Relaxed structures from a DFT study of B on Zn's site in Zn2SnO4 (P4122)

They can include metastable forms and reference structures, such as a clean host or a free molecule. Learned potentials proposed many of the starting structures, and made any amorphous part.

A periodic cell (BO64Sn16Zn31, net moment 1 μB), relaxed in DD-RSH-CAM:
112
Lattice="6.133 6.133 -8.6148 6.133 -6.133 -8.6148 -6.133 6.133 -8.6148" pbc="T T T"
O 5.985 4.575 -23.594
Zn 4.532 6.108 -23.52
O 4.513 3.175 -21.605
Sn 3.033 4.642 -21.481
Zn 6.11 4.718 -21.499
O 4.527 6.031 -21.527
O 7.709 3.2 -21.43
O 2.892 4.522 -19.463
Sn 7.566 3.064 -19.38
O 6.204 4.552 -19.424
O 6.221 1.554 -19.317
O 9.086 1.59 -19.3
O 2.937 7.744 -19.284
O 2.84 1.52 -19.247
Zn 4.555 4.584 -18.299
O 7.851 0.099 -17.281
Sn 9.282 1.52 -17.28
O 7.722 2.916 -17.34
O 1.664 3.032 -17.347
O 1.572 6.26 -17.287
O 1.588 9.095 -17.341
O 4.445 0.108 -17.188
Zn 6.14 1.379 -17.238
Sn 2.997 1.521 -17.217
O 4.552 6.234 -17.187
Sn 3.068 7.598 -17.238
O 11.082 0.225 -17.109
O 4.549 2.921 -17.139
O 1.245 0.204 -17.038
B 0.034 0.668 -16.59
Zn 1.588 4.619 -16.176
Zn 1.506 10.593 -16.047
O -0.033 1.426 -15.412
O 3.198 1.607 -15.185
O 6.057 1.566 -15.159
O 9.408 1.564 -15.212
Sn -1.422 3.095 -15.164
O 3.194 7.749 -15.192
Zn 4.71 0.013 -15.095
Sn 4.71 3.073 -15.103
O 6.066 4.556 -15.057
Zn -1.384 6.135 -15.082
Zn 4.746 6.139 -15.096
O -0.088 7.722 -15.121
O 3.17 -1.58 -14.982
O -0.047 4.529 -15.04
O 3.226 4.542 -14.982
Sn -1.468 9.187 -15.04
O 9.32 -1.583 -14.945
Zn 1.645 1.536 -13.967
Zn 7.678 1.535 -14.007
Zn 1.553 7.672 -13.995
O 4.522 -2.897 -13.056
O -1.543 3.155 -13.107
O 4.529 -0.071 -12.995
O 4.563 3.199 -13.049
Sn -3.042 4.662 -12.952
Zn 6.151 4.731 -12.978
O -1.561 6.028 -12.978
O 4.565 6.035 -13.012
Sn 3.05 -1.443 -12.926
Zn 6.118 -1.378 -12.936
O 1.549 -0.084 -12.885
O 7.711 -0.085 -12.874
Zn 0.016 4.728 -12.931
Sn 3.086 4.68 -12.937
O 1.593 6.034 -12.874
O 7.698 -2.922 -12.806
O 1.605 3.19 -12.831
O 7.75 3.188 -12.843
Zn 4.594 1.554 -11.853
Zn -1.542 1.564 -11.824
Zn -1.579 7.642 -11.808
O 2.898 -1.574 -10.886
O 2.978 4.548 -10.872
O -3.198 4.554 -10.898
O 6.184 -1.53 -10.833
Zn 1.388 0 -10.757
Zn 7.516 0.014 -10.765
Sn 1.464 3.078 -10.769
Sn 7.604 3.082 -10.787
O 0.108 4.568 -10.817
O 6.255 4.582 -10.846
Zn 1.435 6.136 -10.774
Sn 7.48 -3.065 -10.728
O 0.102 1.591 -10.719
O 2.942 1.61 -10.664
O 6.225 1.614 -10.722
Zn 4.556 -1.484 -9.717
Zn 4.655 4.54 -9.735
Zn -1.558 4.602 -9.708
O 1.587 0.105 -8.672
O 1.598 2.948 -8.72
O 4.562 0.131 -8.557
Zn 0.002 1.406 -8.619
Zn 6.135 1.426 -8.619
Sn 3.068 1.474 -8.611
O 4.442 -3.073 -8.533
O -1.599 2.95 -8.525
O 4.54 2.98 -8.491
Zn 1.569 -1.541 -7.565
Zn 1.546 4.592 -7.539
O 3.193 1.605 -6.561
O -0.096 1.598 -6.525
Sn -1.455 3.086 -6.478
O 3.222 -1.593 -6.376
O -0.106 4.584 -6.442
Zn 1.528 1.565 -5.38
O 1.6 -0.114 -4.328
Zn -1.556 1.564 -3.307
Zn 1.303 0.085 -2.299
O 0.071 1.591 -2.298
